Relaxed surfaces of NiIr2Li2Zn (Amm2)

Miller indices refer to the conventional cell with roughly a = 4.2 Å, b = 2.7 Å, c = 13.8 Å. A slab's termination, or an adsorbate's site, needn't be the most stable one. Unless it was free, the lattice is the bulk crystal's, which may come from another functional.

A (100) slab (16 Ir, 16 Li, 8 Ni and 8 Zn atoms), relaxed in r2SCAN:
48
Lattice="5.2809 0 0 -1.3202 6.7977 0 0 0 31.1172" pbc="T T F"
Li 1.374 4.063 7.069
Li 3.885 0.835 7.245
Zn -0.046 6.705 7.575
Ir 1.267 2.256 8.936
Ir -0.078 4.574 9.148
Ir 3.908 2.331 9.216
Ir 2.595 4.582 9.307
Ni 2.678 0.04 9.466
Ni 5.129 0.043 9.451
Li -0.056 1.549 11.297
Li 2.576 1.568 11.298
Li 1.242 3.739 11.252
Li 3.902 3.769 11.327
Zn -0.056 6.025 11.384
Zn 2.58 6.033 11.478
Ir 1.257 2.197 13.421
Ir 3.901 2.193 13.443
Ir -0.058 4.448 13.444
Ir 2.576 4.434 13.481
Ni 1.245 6.762 13.491
Ni 3.913 6.758 13.495
Li -0.06 1.472 15.559
Li 2.58 1.472 15.558
Li 1.26 3.697 15.56
Li 3.9 3.697 15.558
Zn -0.06 5.987 15.56
Zn 2.581 5.987 15.557
Ir -0.065 4.434 17.637
Ni 1.273 6.758 17.622
Ni 3.886 6.762 17.626
Ir 1.261 2.193 17.674
Ir 3.897 2.197 17.696
Ir 2.582 4.448 17.673
Zn -0.06 6.033 19.639
Zn 2.585 6.025 19.733
Li 2.584 1.549 19.82
Li -0.064 1.568 19.819
Li 1.261 3.769 19.79
Li 3.883 3.739 19.865
Ni 0.037 0.04 21.651
Ni 2.489 0.043 21.667
Ir -0.046 4.582 21.81
Ir 1.268 2.331 21.901
Ir 2.563 4.574 21.97
Ir 3.908 2.256 22.182
Zn 2.594 6.705 23.543
Li 1.244 0.835 23.872
Li 4.015 4.063 24.049

A (100) slab (8 Ir, 8 Li, 4 Ni and 4 Zn atoms), relaxed in r2SCAN with the first 12 atoms held:
24
Lattice="2.6404 0 0 -1.3202 6.7977 0 0 0 29.0176" pbc="T T F"
Ni 0 0.005 11.359
Ir 1.32 2.253 11.359
Ir 0 4.509 11.359
Li 0 1.524 13.459
Li 1.32 3.765 13.459
Zn 0 6.066 13.459
Ni 0 0.005 15.559
Ir 1.32 2.253 15.559
Ir 0 4.509 15.559
Li 0 1.524 17.658
Li 1.32 3.765 17.658
Zn 0 6.066 17.658
Ir 1.322 2.284 7.077
Ir 0 4.587 7.167
Ni 0.001 0.039 7.281
Li 0.001 1.573 9.199
Li 1.32 3.754 9.187
Zn 0.001 6.051 9.274
Ni 0 0.091 19.591
Ir 0.001 4.498 19.745
Ir 1.32 2.271 20.056
Zn 0.001 6.378 21.559
Li 1.321 4.189 21.908
Li 0 1.63 22.146

A (001) slab (4 Ir, 4 Li, 2 Ni and 2 Zn atoms), relaxed in r2SCAN with the first 4 atoms held:
12
Lattice="2.6404 0 0 0 4.1993 0 0 0 26.3965" pbc="T T F"
Ir 0 0 11.71
Li 1.32 2.1 12.439
Ni 1.32 0 13.958
Zn 0 2.1 14.695
Ni 0 0 7.367
Zn 1.32 2.1 7.624
Ir 1.32 0 9.471
Li 0 2.1 10.113
Ir 0 0 16.217
Li 1.32 2.1 17.08
Ir 1.32 0 18.448
Li 0 2.1 19.553
